Relaxed structures from a DFT study of one K atom on free-standing monolayer 1T-TiS2 with two S vacancies, one in each face and as close as they can be

They can include metastable forms and reference structures, such as a clean host or a free molecule. Learned potentials proposed many of the starting structures, and made any amorphous part.

A slab (KS30Ti16, net moment 1 μB), relaxed in r2SCAN+rVV10:
47
Lattice="13.645 0 0 -6.8225 11.8169 0 0 0 17" pbc="T T F"
S 4.388 2.519 5.918
S 7.745 8.233 5.914
S 7.695 2.491 6.017
S 11.007 2.558 5.976
S -0.839 5.419 6.036
S 2.572 5.385 5.988
S 6.01 5.402 5.983
S 9.359 5.389 5.979
S -2.529 8.361 6.021
S 0.843 8.371 6.017
S 4.245 8.414 6.042
S 2.566 11.307 6.047
S -0.851 11.356 5.986
S -4.385 11.356 6.139
S 0.784 2.276 6.217
Ti 2.863 1.64 7.282
Ti 9.315 1.474 7.449
Ti 4.341 4.501 7.425
Ti -2.627 4.565 7.45
Ti -4.173 7.241 7.43
Ti 2.479 7.29 7.388
Ti 5.948 7.314 7.367
Ti -0.855 7.383 7.395
Ti -5.672 9.908 7.366
Ti 0.724 10.342 7.43
Ti -2.471 10.352 7.432
Ti 6.09 1.492 7.458
Ti 12.531 1.916 7.469
Ti 7.689 4.416 7.482
Ti 0.898 4.478 7.454
Ti 3.946 10.192 7.543
S 6.053 9.559 8.613
S 11.233 0.454 8.71
S 4.237 0.524 8.817
S 2.592 3.401 8.815
S 7.658 6.409 8.843
S 7.678 0.469 8.9
S 5.982 3.456 8.866
S 9.362 3.455 8.873
S -0.894 3.572 8.947
S -2.525 6.427 8.911
S 0.842 6.398 8.87
S 4.266 6.408 8.861
S -4.188 9.27 8.896
S -0.87 9.331 8.874
S 2.452 9.292 8.953
K 4.611 8.447 11.086

A slab (KS30Ti16, net moment 3 μB), relaxed in r2SCAN+rVV10:
47
Lattice="13.645 0 0 -6.8225 11.8169 0 0 0 17" pbc="T T F"
S 4.408 2.56 6.295
S 10.926 2.586 6.343
S 7.7 8.156 6.294
S 7.671 2.494 6.44
S -0.891 5.424 6.426
S 2.56 5.396 6.404
S 5.978 5.405 6.436
S 9.315 5.376 6.411
S -2.572 8.34 6.411
S 0.819 8.36 6.418
S -0.864 11.358 6.392
S 0.759 2.302 6.521
S 4.227 8.41 6.47
S -4.426 11.35 6.476
S 2.562 11.3 6.473
Ti 2.833 1.65 7.559
Ti 7.92 9.875 7.669
Ti 12.498 1.919 7.755
Ti 0.853 4.495 7.806
Ti 2.46 7.296 7.827
Ti 5.91 7.317 7.835
Ti -0.879 7.381 7.802
Ti -2.501 10.322 7.778
Ti 0.713 10.317 7.83
Ti 6.063 1.499 7.862
Ti 9.281 1.475 7.863
Ti 7.657 4.428 7.945
Ti 4.315 4.518 7.871
Ti 10.978 4.567 7.871
Ti 9.43 7.235 7.856
Ti 3.939 10.175 7.98
S 6.069 9.584 9.017
S 11.272 0.475 9.08
S 4.147 0.519 9.171
S 2.517 3.339 9.182
S 7.647 0.463 9.296
S 5.936 3.438 9.298
S 9.347 3.441 9.301
S -0.902 3.523 9.301
S -2.549 6.425 9.325
S 0.803 6.381 9.269
S 4.226 6.422 9.289
S 7.64 6.408 9.283
S -4.241 9.306 9.264
S -0.913 9.339 9.263
S 2.424 9.289 9.352
K 1.238 0.323 10.706
